Relaxed surfaces of CsPt2Te3 (R-3m)

Miller indices refer to the conventional cell with roughly a = 7.9 Å, c = 21.3 Å. A slab's termination, or an adsorbate's site, needn't be the most stable one. Unless it was free, the lattice is the bulk crystal's, which may come from another functional.

A (0001) slab (4 Cs, 8 Pt and 12 Te atoms), relaxed in r2SCAN+rVV10:
24
Lattice="7.9566 0 0 -3.9783 6.8906 0 0 0 28.8756" pbc="T T F"
Cs 0 0 8.275
Te 3.978 0.051 9.567
Te 2.033 3.42 9.567
Te 5.923 3.42 9.567
Pt 1.995 1.152 10.887
Pt 5.961 1.152 10.887
Pt 0 4.594 10.894
Pt 3.978 4.587 10.887
Te 0 2.231 12.203
Te -2.046 5.775 12.203
Te 2.046 5.775 12.203
Cs 3.978 2.297 13.584
Cs 0 4.594 15.291
Te 1.932 1.116 16.673
Te 6.024 1.116 16.673
Te 3.978 4.659 16.673
Pt 0 2.304 17.989
Pt 3.978 2.297 17.982
Pt -1.983 5.739 17.989
Pt 1.983 5.739 17.989
Te -1.945 3.471 19.308
Te 1.945 3.471 19.308
Te 0 6.84 19.308
Cs 0 0 20.601
